Relaxed structures: C2/m AlWO4(20-1) on P63/mmc WSe2(0001)

2 cells of AlWO4(20-1) on 8 of WSe2(0001), with [010] along [1-100]; the film is strained by +4.7% and +0.1% in the plane and −0.4% along its normal. The learned potential PET-MAD placed the film on the substrate, for up to three pairs of terminations. DFT then relaxed up to 6 Å on each side of the interface, with the rest of the substrate held and the rest of the film rigid, and the same atoms of each slab alone.

The interface (28 Al, 112 O, 64 Se and 60 W atoms), relaxed in r2SCAN+rVV10:
264
Lattice="0 5.7146 0 -13.1973 0 0 0 0 61.44" pbc="T T F"
Se -11.541 0.946 6.675
Se -8.242 0.946 6.675
Se -4.942 0.946 6.675
Se -1.643 0.946 6.675
Se -13.191 3.803 6.675
Se -9.892 3.803 6.675
Se -6.592 3.803 6.675
Se -3.293 3.803 6.675
W -13.194 1.898 8.338
W -9.894 1.898 8.338
W -6.595 1.898 8.338
W -3.296 1.898 8.338
W -11.544 4.755 8.338
W -8.245 4.755 8.338
W -4.945 4.755 8.338
W -1.646 4.755 8.338
Se -11.544 0.945 9.999
Se -8.245 0.945 9.999
Se -4.945 0.945 9.999
Se -1.646 0.945 9.999
Se -13.193 3.803 9.999
Se -9.894 3.803 9.999
Se -6.595 3.803 9.999
Se -3.296 3.803 9.999
Se -9.898 1.905 13.315
Se -6.599 1.905 13.315
Se -3.299 1.905 13.315
Se 0 1.905 13.315
Se -11.548 4.762 13.315
Se -8.248 4.762 13.315
Se -4.949 4.762 13.315
Se -1.65 4.762 13.315
W -11.548 0.952 14.981
W -8.248 0.952 14.981
W -4.949 0.952 14.981
W -1.65 0.952 14.981
W -9.898 3.81 14.981
W -6.599 3.81 14.981
W -3.299 3.81 14.981
W 0 3.81 14.981
Se -9.898 1.905 16.647
Se -6.599 1.905 16.647
Se -3.299 1.905 16.647
Se 0 1.905 16.647
Se -11.548 4.762 16.647
Se -8.248 4.762 16.647
Se -4.949 4.762 16.647
Se -1.65 4.762 16.647
Se -11.548 0.952 19.857
Se -8.248 0.952 19.857
Se -4.949 0.952 19.857
Se -1.65 0.952 19.857
Se -9.898 3.81 19.857
Se -6.599 3.81 19.857
Se -3.299 3.81 19.857
Se 0 3.81 19.857
W -9.898 1.905 21.523
W -6.599 1.905 21.523
W -3.299 1.905 21.523
W 0 1.905 21.523
W -11.548 4.762 21.523
W -8.248 4.762 21.523
W -4.949 4.762 21.523
W -1.65 4.762 21.523
Se -11.548 0.952 23.189
Se -8.248 0.952 23.189
Se -4.949 0.952 23.189
Se -1.65 0.952 23.189
Se -9.898 3.81 23.189
Se -6.599 3.81 23.189
Se -3.299 3.81 23.189
Se 0 3.81 23.189
Se -11.54 2.841 26.475
Se -8.242 2.834 26.471
Se -4.942 2.838 26.476
Se -1.645 2.846 26.471
Se -13.185 5.703 26.471
Se -9.886 5.692 26.474
Se -6.589 5.691 26.473
Se -3.291 5.702 26.475
W -13.193 1.895 28.136
W -9.892 1.881 28.135
W -6.592 1.882 28.136
W -3.292 1.89 28.139
W -11.535 4.746 28.137
W -8.238 4.737 28.138
W -4.937 4.743 28.137
W -1.639 4.753 28.134
Se -11.54 2.841 29.809
Se -8.247 2.827 29.789
Se -4.945 2.837 29.811
Se -1.648 2.857 29.789
Se -13.182 5.706 29.79
Se -9.885 5.692 29.812
Se -6.584 5.691 29.792
Se -3.288 5.699 29.811
O -1.101 1.378 32.339
O -7.695 4.264 32.34
O -7.236 1.405 32.505
O -0.635 4.238 32.504
O -11.908 2.775 33.614
O -5.309 2.867 33.615
O -5.304 5.646 33.606
O -11.903 5.711 33.605
W -0.657 0.065 33.674
W -0.653 2.7 33.671
O -9.407 2.825 33.655
O -2.808 2.817 33.654
W -7.251 2.943 33.673
W -7.255 5.578 33.676
O -9.4 5.684 33.668
O -2.801 5.673 33.668
Al -3.981 1.389 33.776
Al -10.579 4.253 33.776
Al -10.539 1.394 33.945
Al -3.94 4.247 33.946
O -7.428 1.403 35.023
O -0.829 4.239 35.022
O -0.809 1.385 35.159
O -7.408 4.257 35.161
O -4.162 1.393 35.564
O -10.761 4.25 35.564
O -10.717 1.391 35.757
O -4.119 4.248 35.758
Al -7.485 1.395 36.895
Al -0.886 4.247 36.895
W -4.151 0.085 37.042
W -4.151 2.698 37.044
O -12.696 2.84 37.01
O -6.095 2.801 37.012
O -2.192 2.789 37.006
W -10.75 2.943 37.042
O -8.79 2.852 37.003
W -10.749 5.555 37.044
O -12.693 5.656 37.01
O -8.79 5.65 37.006
O -6.097 5.7 37.01
O -2.191 5.706 37.002
Al -0.833 1.389 37.085
Al -7.431 4.251 37.086
O -10.765 1.396 38.317
O -4.167 4.254 38.317
O -4.109 1.386 38.513
O -10.707 4.243 38.513
O -7.47 1.395 38.796
O -0.871 4.253 38.796
O -0.824 1.387 38.991
O -7.423 4.245 38.991
Al -10.787 1.39 40.186
Al -4.188 4.247 40.186
O -9.406 0.005 40.287
W -7.441 0.084 40.281
W -7.452 2.694 40.287
O -9.391 2.784 40.293
O -5.485 2.783 40.284
O -12.095 2.856 40.276
O -2.808 2.862 40.287
W -0.842 2.941 40.281
O -12.084 5.64 40.284
O -2.792 5.641 40.293
W -0.854 5.551 40.287
O -5.497 5.714 40.276
Al -4.106 1.396 40.383
Al -10.705 4.253 40.383
O -0.871 1.396 41.577
O -7.47 4.254 41.577
O -7.412 1.386 41.773
O -0.813 4.243 41.773
O -10.773 1.395 42.057
O -4.174 4.253 42.057
O -4.127 1.387 42.251
O -10.726 4.245 42.251
Al -0.892 1.39 43.447
Al -7.491 4.247 43.447
O -12.709 0.005 43.547
W -10.744 0.084 43.542
W -10.755 2.694 43.548
O -8.788 2.783 43.545
O -6.111 2.862 43.547
W -4.145 2.941 43.542
O -2.201 2.856 43.537
W -4.157 5.551 43.548
O -2.189 5.64 43.545
O -8.8 5.714 43.537
Al -7.41 1.396 43.644
O -12.694 2.784 43.553
Al -0.811 4.253 43.644
O -6.095 5.641 43.553
O -4.174 1.396 44.838
O -10.773 4.254 44.838
O -10.715 1.386 45.034
O -4.116 4.243 45.034
O -0.878 1.395 45.318
O -7.477 4.253 45.318
O -7.43 1.387 45.512
O -0.832 4.245 45.512
Al -4.195 1.39 46.708
Al -10.794 4.247 46.708
O -2.815 0.005 46.808
W -0.849 0.084 46.803
W -0.861 2.694 46.808
O -12.091 2.783 46.806
O -2.8 2.784 46.814
O -9.414 2.862 46.808
W -7.448 2.941 46.803
O -5.504 2.856 46.797
O -9.398 5.641 46.814
W -7.46 5.551 46.808
O -5.492 5.64 46.806
O -12.103 5.714 46.797
Al -10.713 1.396 46.904
Al -4.114 4.253 46.904
O -7.477 1.396 48.099
O -0.878 4.254 48.099
O -0.821 1.386 48.295
O -7.419 4.243 48.295
O -4.181 1.395 48.578
O -10.78 4.253 48.578
O -10.733 1.387 48.773
O -4.135 4.245 48.773
W -4.141 0.091 50.047
Al -7.473 1.393 50.005
W -10.74 2.948 50.047
Al -0.875 4.25 50.005
O -6.118 0.006 50.109
W -4.141 2.692 50.052
O -6.119 2.778 50.113
O -2.189 2.79 50.099
O -12.717 2.863 50.109
O -8.79 2.853 50.098
W -10.739 5.549 50.052
O -12.717 5.635 50.113
O -8.787 5.647 50.099
O -2.191 5.71 50.098
Al -0.796 1.392 50.184
Al -7.394 4.249 50.184
O -10.782 1.393 51.351
O -4.183 4.25 51.351
O -4.125 1.39 51.536
O -10.724 4.248 51.536
O -7.522 1.391 51.984
O -0.923 4.248 51.984
O -0.881 1.394 52.109
O -7.48 4.251 52.109
Al -10.948 1.395 53.14
Al -4.35 4.252 53.14
Al -4.303 1.391 53.304
Al -10.902 4.248 53.304
W -7.632 0.048 53.446
W -1.033 2.905 53.446
O -9.579 0.001 53.498
W -7.622 2.729 53.452
O -12.076 2.829 53.476
O -9.572 2.78 53.498
O -5.481 2.811 53.473
O -2.98 2.859 53.498
O -2.973 5.637 53.498
W -1.023 5.586 53.452
O -12.08 5.669 53.473
O -5.478 5.686 53.476
O -0.971 1.392 54.593
O -7.57 4.249 54.593
O -7.351 1.389 54.793
O -0.752 4.246 54.793

The strained slab of C2/m AlWO4(20-1) alone (28 Al, 112 O and 28 W atoms), relaxed in r2SCAN+rVV10:
168
Lattice="0 5.7146 0 -13.1973 0 0 0 0 35.84" pbc="T T F"
O -1.086 1.384 6.705
O -7.684 4.242 6.705
O -7.212 1.384 6.871
O -0.614 4.241 6.871
W -0.642 0.065 8.033
W -0.642 2.704 8.033
O -11.888 2.775 7.988
O -9.39 2.813 8.038
O -2.791 2.813 8.037
W -7.241 2.922 8.033
O -5.29 2.851 7.986
W -7.241 5.561 8.033
O -5.289 5.632 7.987
O -11.889 5.708 7.987
O -9.389 5.67 8.037
O -2.791 5.67 8.038
Al -3.967 1.385 8.16
Al -10.566 4.242 8.16
Al -10.526 1.384 8.325
Al -3.927 4.241 8.325
O -7.409 1.384 9.389
O -0.811 4.242 9.39
O -0.793 1.384 9.522
O -7.392 4.241 9.521
O -4.147 1.385 9.944
O -10.746 4.242 9.944
O -10.703 1.383 10.136
O -4.103 4.24 10.136
Al -7.467 1.384 11.264
Al -0.869 4.241 11.264
W -4.134 0.077 11.419
W -4.134 2.69 11.421
O -12.68 2.833 11.383
O -8.774 2.842 11.377
O -6.079 2.792 11.385
O -2.176 2.783 11.38
W -10.733 2.934 11.419
W -10.733 5.548 11.421
O -12.678 5.65 11.384
O -8.774 5.64 11.381
O -6.082 5.69 11.384
O -2.175 5.7 11.376
Al -0.816 1.384 11.453
Al -7.414 4.241 11.453
O -10.75 1.388 12.692
O -4.151 4.246 12.692
O -4.093 1.378 12.888
O -10.692 4.235 12.888
O -7.454 1.387 13.172
O -0.855 4.245 13.172
O -0.809 1.38 13.366
O -7.407 4.237 13.366
Al -10.771 1.382 14.562
Al -4.172 4.239 14.562
W -7.425 0.076 14.656
W -7.437 2.686 14.662
O -12.08 2.849 14.651
O -9.375 2.776 14.668
O -5.469 2.775 14.66
O -2.792 2.854 14.662
W -0.826 2.933 14.656
W -0.838 5.543 14.662
O -12.068 5.632 14.66
O -2.777 5.633 14.668
O -9.391 5.712 14.662
O -5.481 5.706 14.651
Al -4.091 1.388 14.758
Al -10.69 4.245 14.758
O -0.855 1.388 15.953
O -7.454 4.246 15.953
O -7.396 1.378 16.149
O -0.797 4.235 16.149
O -10.757 1.387 16.432
O -4.158 4.245 16.432
O -4.112 1.38 16.627
O -10.71 4.237 16.627
Al -0.877 1.382 17.822
Al -7.475 4.239 17.822
W -10.728 0.076 17.917
W -10.74 2.686 17.923
O -12.678 2.776 17.928
O -8.772 2.775 17.92
O -2.186 2.849 17.912
O -6.095 2.854 17.923
W -4.129 2.933 17.917
W -4.141 5.543 17.923
O -6.08 5.633 17.928
O -2.174 5.632 17.92
O -12.694 5.712 17.923
O -8.784 5.706 17.912
Al -7.394 1.388 18.019
Al -0.795 4.245 18.019
O -4.159 1.388 19.213
O -10.757 4.246 19.213
O -10.699 1.378 19.409
O -4.101 4.235 19.409
O -0.863 1.387 19.693
O -7.461 4.245 19.693
O -7.415 1.38 19.887
O -0.816 4.237 19.887
Al -4.18 1.382 21.083
Al -10.778 4.239 21.083
W -0.834 0.076 21.178
W -0.846 2.686 21.184
O -12.075 2.775 21.181
O -5.489 2.849 21.172
O -2.784 2.776 21.189
O -9.398 2.854 21.183
W -7.432 2.933 21.178
W -7.444 5.543 21.184
O -9.383 5.633 21.189
O -5.477 5.632 21.181
O -12.087 5.706 21.172
O -2.799 5.712 21.183
Al -10.697 1.388 21.279
Al -4.098 4.245 21.279
O -7.462 1.388 22.474
O -0.863 4.246 22.474
O -0.805 1.378 22.67
O -7.404 4.235 22.67
O -4.166 1.387 22.954
O -10.764 4.245 22.954
O -10.718 1.38 23.148
O -4.119 4.237 23.148
W -4.126 0.083 24.423
Al -7.458 1.385 24.38
W -4.125 2.684 24.427
W -10.725 2.94 24.423
Al -0.859 4.242 24.38
W -10.724 5.541 24.427
O -8.774 2.845 24.473
O -6.103 2.77 24.489
O -2.173 2.782 24.474
O -12.701 2.855 24.484
O -12.702 5.627 24.489
O -8.772 5.639 24.474
O -6.102 5.712 24.484
O -2.175 5.703 24.473
Al -0.78 1.384 24.559
Al -7.379 4.241 24.559
O -10.766 1.385 25.727
O -4.168 4.242 25.727
O -4.11 1.382 25.911
O -10.708 4.24 25.911
O -7.506 1.383 26.359
O -0.908 4.24 26.359
O -0.865 1.386 26.485
O -7.464 4.243 26.485
Al -10.933 1.387 27.515
Al -4.334 4.244 27.515
Al -4.287 1.383 27.679
Al -10.886 4.24 27.679
W -7.616 0.04 27.821
W -7.606 2.721 27.827
O -5.466 2.803 27.849
W -1.018 2.897 27.821
W -1.008 5.578 27.827
O -12.064 5.661 27.849
O -12.061 2.821 27.852
O -9.556 2.772 27.873
O -2.965 2.851 27.874
O -2.957 5.629 27.873
O -9.563 5.708 27.874
O -5.462 5.678 27.852
O -0.956 1.384 28.968
O -7.554 4.241 28.968
O -7.335 1.381 29.169
O -0.736 4.238 29.169
